Relaxed crystal structures

ThNi4Si (Cmmm), relaxed in r2SCAN:
{"group": "Cmmm", "cell": {"a": 5.109, "b": 8.164, "c": 4.005}, "sites": [["Th", "2a", 0, 0, 0], ["Ni", "4f", 0.25, 0.25, 0.5], ["Ni", "4i", 0, 0.3405, 0], ["Si", "2c", 0.5, 0, 0.5]]}

TiNi4Si (Pmn21), relaxed in r2SCAN:
{"group": "Pmn2_1", "cell": {"a": 3.64, "b": 4.976, "c": 7.443}, "sites": [["Ni", "2a", 0, 0.8491, 0.712], ["Ni", "2a", 0, 0.3618, 0.7394], ["Ni", "2a", 0, 0.8845, 0.0525], ["Ni", "2a", 0, 0.3946, 0.405], ["Si", "2a", 0, 0.4087, 0.077], ["Ti", "2a", 0, 0.8966, 0.3796]]}

VNi4Si (Pmn21), relaxed in r2SCAN:
{"group": "Pmn2_1", "cell": {"a": 3.592, "b": 4.926, "c": 7.375}, "sites": [["Ni", "2a", 0, 0.8571, 0.708], ["Ni", "2a", 0, 0.3584, 0.7321], ["Ni", "2a", 0, 0.8874, 0.049], ["Ni", "2a", 0, 0.3931, 0.3959], ["Si", "2a", 0, 0.4007, 0.0662], ["V", "2a", 0, 0.8957, 0.3764]]}

HfNi4Si (Cmmm), relaxed in r2SCAN:
{"group": "Cmmm", "cell": {"a": 4.814, "b": 7.874, "c": 3.918}, "sites": [["Hf", "2a", 0, 0, 0], ["Ni", "4f", 0.25, 0.25, 0.5], ["Ni", "4i", 0, 0.3382, 0], ["Si", "2c", 0.5, 0, 0.5]]}

Ni4AlSi (P-6), relaxed in r2SCAN:
{"group": "P-6", "cell": {"a": 6.576, "c": 5.284}, "sites": [["Al", "1a", 0, 0, 0], ["Si", "1b", 0, 0, 0.5], ["Al", "2h", "1/3", "2/3", 0.2497], ["Si", "2i", "2/3", "1/3", 0.2516], ["Ni", "6l", 0.2936, 0.002, 0.2555], ["Ni", "3j", 0.631, 0.0141, 0], ["Ni", "3k", 0.637, 0.0108, 0.5]]}
